Relaxed structures: Fm-3m CaO(100) on Fm-3m NaF(100)

8 cells of CaO(100) on 9 of NaF(100), with [010] along [011]; the film is strained by +0.6% and +0.6% in the plane and +0.0% along its normal. The learned potential PET-MAD placed the film on the substrate, for up to three pairs of terminations. DFT then relaxed up to 6 Å on each side of the interface, with the rest of the substrate held and the rest of the film rigid, and the same atoms of each slab alone.

The interface (64 Ca, 72 F, 72 Na and 64 O atoms), relaxed in r2SCAN+rVV10:
272
Lattice="9.6432 0 0 0 9.6432 0 0 0 50.4" pbc="T T F"
F 0.002 3.213 7.445
F 3.216 3.213 7.445
F 6.431 3.213 7.445
F 0.002 6.427 7.445
F 3.216 6.427 7.445
F 6.431 6.427 7.445
F 0.002 9.641 7.445
F 3.216 9.641 7.445
F 6.431 9.641 7.445
Na 1.608 1.605 7.481
Na 4.822 1.605 7.481
Na 8.037 1.605 7.481
Na 1.608 4.819 7.481
Na 4.822 4.819 7.481
Na 8.037 4.819 7.481
Na 1.608 8.033 7.481
Na 4.822 8.033 7.481
Na 8.037 8.033 7.481
Na 0.006 0.003 9.755
Na 3.22 0.003 9.755
Na 6.435 0.003 9.755
F 1.615 1.611 9.761
F 4.829 1.611 9.761
F 8.044 1.611 9.761
Na 0.006 3.217 9.755
Na 3.22 3.217 9.755
Na 6.435 3.217 9.755
F 1.615 4.825 9.761
F 4.829 4.825 9.761
F 8.044 4.825 9.761
Na 0.006 6.432 9.755
Na 3.22 6.432 9.755
Na 6.435 6.432 9.755
F 1.615 8.04 9.761
F 4.829 8.04 9.761
F 8.044 8.04 9.761
F 0 0 12.05
F 3.214 0 12.05
F 6.429 0 12.05
Na 1.607 1.607 12.05
Na 4.822 1.607 12.05
Na 8.036 1.607 12.05
F 0 3.214 12.05
F 3.214 3.214 12.05
F 6.429 3.214 12.05
Na 1.607 4.822 12.05
Na 4.822 4.822 12.05
Na 8.036 4.822 12.05
F 0 6.429 12.05
F 3.214 6.429 12.05
F 6.429 6.429 12.05
Na 1.607 8.036 12.05
Na 4.822 8.036 12.05
Na 8.036 8.036 12.05
Na 0 0 14.322
Na 3.214 0 14.322
Na 6.429 0 14.322
F 1.607 1.607 14.322
F 4.822 1.607 14.322
F 8.036 1.607 14.322
Na 0 3.214 14.322
Na 3.214 3.214 14.322
Na 6.429 3.214 14.322
F 1.607 4.822 14.322
F 4.822 4.822 14.322
F 8.036 4.822 14.322
Na 0 6.429 14.322
Na 3.214 6.429 14.322
Na 6.429 6.429 14.322
F 1.607 8.036 14.322
F 4.822 8.036 14.322
F 8.036 8.036 14.322
F 0 0 16.595
F 3.214 0 16.595
F 6.429 0 16.595
Na 1.607 1.607 16.595
Na 4.822 1.607 16.595
Na 8.036 1.607 16.595
F 0 3.214 16.595
F 3.214 3.214 16.595
F 6.429 3.214 16.595
Na 1.607 4.822 16.595
Na 4.822 4.822 16.595
Na 8.036 4.822 16.595
F 0 6.429 16.595
F 3.214 6.429 16.595
F 6.429 6.429 16.595
Na 1.607 8.036 16.595
Na 4.822 8.036 16.595
Na 8.036 8.036 16.595
Na 0.002 0.005 18.883
Na 6.426 0.006 18.885
F 1.608 1.611 18.886
F 4.822 1.61 18.885
F 8.037 1.607 18.884
Na 3.216 3.217 18.878
Na 6.432 3.217 18.889
Na 9.64 3.217 18.888
F 1.608 4.824 18.886
F 4.822 4.824 18.885
F 8.037 4.828 18.886
Na 0.003 6.429 18.883
Na 3.216 6.435 18.889
Na 6.425 6.428 18.885
F 1.605 8.039 18.881
F 4.827 8.039 18.889
F 8.036 8.038 18.884
Na 3.216 9.642 18.889
F 0.017 0.017 21.175
F 6.418 0.029 21.18
Na 1.627 1.635 21.178
Na 4.801 1.625 21.18
Na 8.04 1.583 21.177
F 3.222 3.223 21.15
F 6.465 3.218 21.181
F 9.603 3.219 21.184
Na 1.623 4.804 21.179
Na 4.804 4.814 21.182
Na 8.04 4.861 21.18
F 0.021 6.425 21.178
F 6.415 6.413 21.179
F 3.211 6.471 21.181
Na 1.581 8.043 21.169
Na 4.86 8.043 21.19
Na 8.028 8.039 21.161
F 3.213 9.61 21.183
F 8.025 8.04 23.335
F 1.633 1.646 23.415
F 4.789 1.631 23.442
Na 6.473 3.22 23.397
Na 9.592 3.22 23.433
F 1.627 4.792 23.427
F 4.796 4.811 23.447
Na 3.208 6.481 23.406
Na 3.21 9.6 23.422
Na 0.026 0.025 23.479
Na 6.405 0.05 23.515
Na 0.036 6.418 23.491
Na 6.4 6.399 23.53
F 8.048 1.556 23.61
Na 3.227 3.226 23.647
F 8.046 4.894 23.589
F 1.554 8.048 23.627
F 4.89 8.046 23.566
O 0.936 0.857 26.334
Ca 3.365 0.883 26.349
O 5.784 0.854 26.323
Ca 8.177 0.896 26.268
Ca 0.962 3.282 26.347
O 3.355 3.278 26.293
O 8.187 3.278 26.344
O 0.935 5.703 26.33
O 5.784 5.706 26.319
Ca 8.176 5.663 26.276
Ca 0.974 8.099 26.261
O 3.356 8.104 26.344
Ca 5.744 8.1 26.284
O 8.185 8.103 26.341
Ca 5.756 3.282 26.357
Ca 3.365 5.677 26.353
Ca 8.186 8.104 28.639
Ca 0.931 0.851 28.66
O 3.363 0.881 28.653
Ca 5.788 0.852 28.665
O 8.178 0.879 28.661
O 0.96 3.282 28.654
Ca 3.356 3.279 28.685
O 5.76 3.282 28.65
Ca 8.185 3.278 28.669
Ca 0.932 5.71 28.662
O 3.363 5.68 28.652
Ca 5.788 5.709 28.667
O 8.178 5.682 28.659
O 0.957 8.101 28.664
Ca 3.355 8.104 28.669
O 5.761 8.101 28.658
O 0.949 0.87 31.047
Ca 3.36 0.87 31.047
O 5.771 0.87 31.047
Ca 8.181 0.87 31.047
Ca 0.949 3.281 31.047
O 3.36 3.281 31.047
Ca 5.771 3.281 31.047
O 8.181 3.281 31.047
O 0.949 5.692 31.047
Ca 3.36 5.692 31.047
O 5.771 5.692 31.047
Ca 8.181 5.692 31.047
Ca 0.949 8.102 31.047
O 3.36 8.102 31.047
Ca 5.771 8.102 31.047
O 8.181 8.102 31.047
Ca 0.949 0.87 33.442
O 3.36 0.87 33.442
Ca 5.771 0.87 33.442
O 8.181 0.87 33.442
O 0.949 3.281 33.442
Ca 3.36 3.281 33.442
O 5.771 3.281 33.442
Ca 8.181 3.281 33.442
Ca 0.949 5.692 33.442
O 3.36 5.692 33.442
Ca 5.771 5.692 33.442
O 8.181 5.692 33.442
O 0.949 8.102 33.442
Ca 3.36 8.102 33.442
O 5.771 8.102 33.442
Ca 8.181 8.102 33.442
O 0.949 0.87 35.838
Ca 3.36 0.87 35.838
O 5.771 0.87 35.838
Ca 8.181 0.87 35.838
Ca 0.949 3.281 35.838
O 3.36 3.281 35.838
Ca 5.771 3.281 35.838
O 8.181 3.281 35.838
O 0.949 5.692 35.838
Ca 3.36 5.692 35.838
O 5.771 5.692 35.838
Ca 8.181 5.692 35.838
Ca 0.949 8.102 35.838
O 3.36 8.102 35.838
Ca 5.771 8.102 35.838
O 8.181 8.102 35.838
Ca 0.949 0.87 38.233
O 3.36 0.87 38.233
Ca 5.771 0.87 38.233
O 8.181 0.87 38.233
O 0.949 3.281 38.233
Ca 3.36 3.281 38.233
O 5.771 3.281 38.233
Ca 8.181 3.281 38.233
Ca 0.949 5.692 38.233
O 3.36 5.692 38.233
Ca 5.771 5.692 38.233
O 8.181 5.692 38.233
O 0.949 8.102 38.233
Ca 3.36 8.102 38.233
O 5.771 8.102 38.233
Ca 8.181 8.102 38.233
O 0.948 0.869 40.609
Ca 3.361 0.87 40.618
O 5.769 0.869 40.609
Ca 8.183 0.87 40.618
Ca 0.951 3.281 40.618
O 3.359 3.28 40.609
Ca 5.772 3.281 40.618
O 8.18 3.28 40.609
O 0.948 5.691 40.609
Ca 3.361 5.691 40.618
O 5.769 5.691 40.609
Ca 8.183 5.691 40.618
Ca 0.951 8.102 40.618
O 3.359 8.102 40.609
Ca 5.772 8.102 40.618
O 8.18 8.102 40.609
O 3.359 0.867 42.947
O 8.181 0.867 42.947
O 0.949 3.277 42.947
O 5.77 3.277 42.947
O 3.359 5.688 42.947
O 8.181 5.688 42.947
O 0.949 8.099 42.947
O 5.77 8.099 42.947
Ca 0.95 0.868 42.975
Ca 5.772 0.868 42.975
Ca 3.361 3.279 42.975
Ca 8.182 3.279 42.975
Ca 0.95 5.689 42.975
Ca 5.772 5.689 42.975
Ca 3.361 8.1 42.975
Ca 8.182 8.1 42.975

The strained slab of Fm-3m CaO(100) alone (64 Ca and 64 O atoms), relaxed in r2SCAN+rVV10:
128
Lattice="9.6432 0 0 0 9.6432 0 0 0 30.24" pbc="T T F"
O 0.95 0.872 6.815
Ca 3.361 0.873 6.794
O 5.772 0.872 6.815
Ca 8.183 0.873 6.794
Ca 0.951 3.283 6.794
O 3.361 3.283 6.815
Ca 5.772 3.283 6.794
O 8.182 3.283 6.815
O 0.95 5.694 6.815
Ca 3.361 5.694 6.794
O 5.772 5.694 6.815
Ca 8.183 5.694 6.794
Ca 0.951 8.105 6.794
O 3.361 8.105 6.815
Ca 5.772 8.105 6.794
O 8.182 8.105 6.815
Ca 0.95 0.873 9.146
O 3.361 0.873 9.136
Ca 5.772 0.873 9.146
O 8.183 0.873 9.136
O 0.95 3.284 9.136
Ca 3.361 3.284 9.146
O 5.772 3.284 9.136
Ca 8.183 3.284 9.146
Ca 0.95 5.694 9.146
O 3.361 5.694 9.136
Ca 5.772 5.694 9.146
O 8.183 5.694 9.136
O 0.95 8.105 9.136
Ca 3.361 8.105 9.146
O 5.772 8.105 9.136
Ca 8.183 8.105 9.146
O 0.95 0.873 11.527
Ca 3.361 0.873 11.527
O 5.772 0.873 11.527
Ca 8.183 0.873 11.527
Ca 0.95 3.284 11.527
O 3.361 3.284 11.527
Ca 5.772 3.284 11.527
O 8.183 3.284 11.527
O 0.95 5.695 11.527
Ca 3.361 5.695 11.527
O 5.772 5.695 11.527
Ca 8.183 5.695 11.527
Ca 0.95 8.106 11.527
O 3.361 8.106 11.527
Ca 5.772 8.106 11.527
O 8.183 8.106 11.527
Ca 0.95 0.873 13.923
O 3.361 0.873 13.923
Ca 5.772 0.873 13.923
O 8.183 0.873 13.923
O 0.95 3.284 13.923
Ca 3.361 3.284 13.923
O 5.772 3.284 13.923
Ca 8.183 3.284 13.923
Ca 0.95 5.695 13.923
O 3.361 5.695 13.923
Ca 5.772 5.695 13.923
O 8.183 5.695 13.923
O 0.95 8.106 13.923
Ca 3.361 8.106 13.923
O 5.772 8.106 13.923
Ca 8.183 8.106 13.923
O 0.95 0.873 16.318
Ca 3.361 0.873 16.318
O 5.772 0.873 16.318
Ca 8.183 0.873 16.318
Ca 0.95 3.284 16.318
O 3.361 3.284 16.318
Ca 5.772 3.284 16.318
O 8.183 3.284 16.318
O 0.95 5.695 16.318
Ca 3.361 5.695 16.318
O 5.772 5.695 16.318
Ca 8.183 5.695 16.318
Ca 0.95 8.106 16.318
O 3.361 8.106 16.318
Ca 5.772 8.106 16.318
O 8.183 8.106 16.318
Ca 0.95 0.873 18.714
O 3.361 0.873 18.714
Ca 5.772 0.873 18.714
O 8.183 0.873 18.714
O 0.95 3.284 18.714
Ca 3.361 3.284 18.714
O 5.772 3.284 18.714
Ca 8.183 3.284 18.714
Ca 0.95 5.695 18.714
O 3.361 5.695 18.714
Ca 5.772 5.695 18.714
O 8.183 5.695 18.714
O 0.95 8.106 18.714
Ca 3.361 8.106 18.714
O 5.772 8.106 18.714
Ca 8.183 8.106 18.714
O 0.949 0.873 21.09
Ca 3.363 0.873 21.099
O 5.771 0.873 21.09
Ca 8.184 0.873 21.099
Ca 0.952 3.284 21.099
O 3.36 3.283 21.09
Ca 5.773 3.284 21.099
O 8.182 3.283 21.09
O 0.949 5.694 21.09
Ca 3.363 5.695 21.099
O 5.771 5.694 21.09
Ca 8.184 5.695 21.099
Ca 0.952 8.106 21.099
O 3.36 8.105 21.09
Ca 5.773 8.106 21.099
O 8.182 8.105 21.09
O 3.361 0.87 23.427
O 8.182 0.87 23.427
O 0.95 3.281 23.427
O 5.771 3.281 23.427
O 3.361 5.692 23.427
O 8.182 5.692 23.427
O 0.95 8.102 23.427
O 5.771 8.102 23.427
Ca 0.951 0.871 23.456
Ca 5.773 0.871 23.456
Ca 3.362 3.282 23.456
Ca 8.184 3.282 23.456
Ca 0.951 5.693 23.456
Ca 5.773 5.693 23.456
Ca 3.362 8.104 23.456
Ca 8.184 8.104 23.456
